Relaxed point defects in AgTcO4 (I41/a)

Each is one defect in a periodic cell, named by the atoms that it adds and removes. Nearby atoms may have rearranged, and its site needn't be the most stable one. Unless it was free, the lattice is the bulk crystal's, which may come from another functional.

One Ag vacancy (Ag9O40Tc10, net moment 0.9 μB), relaxed in r2SCAN:
59
Lattice="-7.9354 -2.6451 5.7976 -7.9354 -2.6451 -5.7976 2.6451 -7.9354 -5.7976" pbc="T T T"
O -6.002 -10.759 -8.128
O -4.579 -7.757 -8.128
Tc -10.508 -11.905 -7.321
Ag -7.883 -9.291 -7.277
Ag -2.698 -9.225 -7.277
Tc -5.289 -6.54 -7.173
O -11.724 -12.615 -6.366
O -9.276 -11.159 -6.357
O -1.304 -7.357 -6.357
O -6.491 -7.272 -6.167
O -4.026 -5.8 -6.239
O -11.745 -9.927 -5.491
O -6.522 -9.976 -5.321
O -9.307 -8.518 -5.325
O -4.058 -8.54 -5.321
O -6.538 -4.624 -5.243
Tc -10.594 -9.244 -4.427
Ag -2.606 -6.617 -4.35
Tc -5.29 -9.258 -4.348
Ag -7.931 -6.574 -4.346
Tc -5.277 -3.955 -4.269
O -9.924 -10.506 -3.454
O -11.363 -8.028 -3.463
O -0.657 -8.01 -3.454
O -9.798 -5.198 -3.463
O -6.008 -8.026 -3.375
O -4.55 -5.241 -3.372
O 0.669 -5.132 -3.205
O -5.959 -2.803 -3.205
O -7.276 -10.458 -2.529
O -3.304 -8.058 -2.529
O -8.748 -7.994 -2.458
O -12.413 -5.232 -2.458
O -1.943 -5.213 -2.412
O -3.348 -2.723 -2.412
O -13.97 -7.954 -2.34
O -7.191 -5.272 -2.34
Tc -8.008 -9.256 -1.523
Ag -5.323 -6.665 -1.419
Ag -10.581 -6.613 -1.449
Tc -7.937 -4.041 -1.376
Tc -2.645 -3.968 -1.449
O -6.792 -8.546 -0.568
O -3.89 -4.67 -0.487
O -1.4 -3.265 -0.487
O -9.199 -4.78 -0.441
O -6.735 -3.309 -0.37
O -1.481 -0.654 0.307
O -3.919 -2.063 0.473
O -9.166 -7.395 0.565
O -6.688 -5.956 0.555
O -11.995 -5.831 0.565
Ag -10.619 -3.964 1.447
Tc -2.632 -1.336 1.37
Tc -7.949 -6.626 1.528
Ag -5.294 -4.006 1.452
O -8.675 -5.339 2.426
O -7.217 -2.555 2.422
Ag -7.902 -3.915 4.378
